Relaxed structures: P-6m2 NbN(10-10) on P-4m2 HgCdTe2(001) [zincblende (100)]

5 cells of NbN(10-10) on 2 of HgCdTe2(001), with [2-423] along [110]; the film is strained by +1.5% and −1.1% in the plane and +0.0% along its normal. The learned potential PET-MAD placed the film on the substrate, for up to three pairs of terminations. DFT then relaxed up to 6 Å on each side of the interface, with the rest of the substrate held and the rest of the film rigid, and the same atoms of each slab alone.

The interface (8 Cd, 8 Hg, 25 N, 25 Nb and 16 Te atoms), relaxed in r2SCAN+rVV10:
82
Lattice="4.6089 4.6089 0 -4.6089 4.6089 0 0 0 50.4" pbc="T T F"
Hg 0.001 0.001 6.626
Te -0.002 2.632 6.744
Te 0.002 6.585 6.733
Cd -2.3 6.905 8.435
Cd 2.303 6.905 8.437
Te -2.317 4.601 10.069
Te 2.315 4.601 10.069
Hg 0 0 11.716
Hg 0 4.609 11.716
Te 0 2.304 13.362
Te 0 6.913 13.362
Cd -2.305 2.304 14.994
Cd 2.305 2.304 14.994
Te -2.304 4.609 16.626
Te 2.304 4.609 16.626
Hg 0 0 18.271
Hg 0 4.609 18.271
Te 0 2.304 19.917
Te 0 6.913 19.917
Cd -2.305 2.304 21.549
Cd 2.305 2.304 21.549
Te -2.304 4.609 23.181
Te 2.304 4.609 23.181
Hg 0 0 24.827
Hg 0 4.609 24.827
Te 0.007 2.321 26.441
Te -0.039 6.895 26.448
Cd 2.293 6.911 28.037
Cd 2.28 2.307 28.129
Te -2.677 4.563 29.733
Te 2.608 4.645 29.739
Hg -0.038 4.639 30.028
N 0.793 1.251 32.949
N -1.972 2.159 32.941
N -1.024 4.927 32.937
N -0.13 7.686 32.939
N 1.705 3.991 32.972
Nb -2.895 4 33.51
Nb 3.56 4.926 33.519
Nb -1.972 6.77 33.545
Nb -0.125 3.077 33.556
Nb 0.798 5.85 33.554
N 1.257 2.617 35.313
N -1.51 3.542 35.3
N -4.275 4.463 35.293
N 2.178 5.387 35.305
N -0.588 6.308 35.305
Nb -0.589 1.696 36.145
Nb 3.101 3.543 36.144
Nb 0.334 4.463 36.149
Nb -2.432 5.383 36.143
Nb 1.257 7.232 36.142
N 0.795 1.238 37.856
N -1.97 2.159 37.856
N 1.717 4.003 37.856
N -1.048 4.925 37.856
N -0.126 7.69 37.856
Nb -0.127 3.08 38.709
Nb -2.893 4.002 38.709
Nb 3.56 4.924 38.709
Nb 0.795 5.846 38.709
Nb -1.971 6.768 38.709
N 1.253 2.619 40.409
N -1.512 3.541 40.409
N -4.278 4.463 40.409
N 2.175 5.385 40.409
N -0.591 6.306 40.409
Nb -0.589 1.697 41.272
Nb 3.098 3.54 41.272
Nb 0.333 4.462 41.272
Nb -2.433 5.384 41.272
Nb 1.255 7.227 41.272
N 0.793 1.235 42.954
N -1.972 2.157 42.954
N 1.715 4.001 42.954
N -1.05 4.923 42.954
N -0.129 7.688 42.954
Nb -0.128 3.08 43.798
Nb -2.893 4.002 43.798
Nb 3.559 4.924 43.798
Nb 0.794 5.845 43.798
Nb -1.971 6.767 43.798

The strained slab of P-6m2 NbN(10-10) alone (25 N and 25 Nb atoms), relaxed in r2SCAN+rVV10:
50
Lattice="4.6089 4.6089 0 -4.6089 4.6089 0 0 0 24" pbc="T T F"
N 0.788 1.238 6.583
N -1.977 2.16 6.583
N 1.71 4.003 6.583
N -1.056 4.925 6.583
N -0.134 7.69 6.583
Nb -0.134 3.082 7.177
Nb -2.9 4.003 7.177
Nb 3.553 4.925 7.177
Nb 0.788 5.847 7.177
Nb -1.978 6.769 7.177
N 1.249 2.62 8.944
N -1.516 3.542 8.944
N -4.281 4.464 8.944
N 2.171 5.386 8.944
N -0.594 6.307 8.944
Nb -0.594 1.698 9.786
Nb 3.093 3.542 9.786
Nb 0.327 4.464 9.786
Nb -2.438 5.386 9.786
Nb 1.249 7.229 9.786
N 0.788 1.238 11.498
N -1.977 2.16 11.498
N 1.71 4.003 11.498
N -1.055 4.925 11.498
N -0.133 7.69 11.498
Nb -0.134 3.081 12.352
Nb -2.899 4.003 12.352
Nb 3.553 4.924 12.352
Nb 0.788 5.846 12.352
Nb -1.978 6.768 12.352
N 1.246 2.62 14.052
N -1.519 3.541 14.052
N -4.284 4.463 14.052
N 2.168 5.385 14.052
N -0.597 6.307 14.052
Nb -0.596 1.697 14.915
Nb 3.091 3.541 14.915
Nb 0.326 4.462 14.915
Nb -2.439 5.384 14.915
Nb 1.248 7.228 14.915
N 0.786 1.236 16.597
N -1.979 2.158 16.597
N 1.708 4.001 16.597
N -1.057 4.923 16.597
N -0.135 7.688 16.597
Nb -0.135 3.08 17.441
Nb -2.9 4.002 17.441
Nb 3.552 4.924 17.441
Nb 0.787 5.846 17.441
Nb -1.978 6.768 17.441
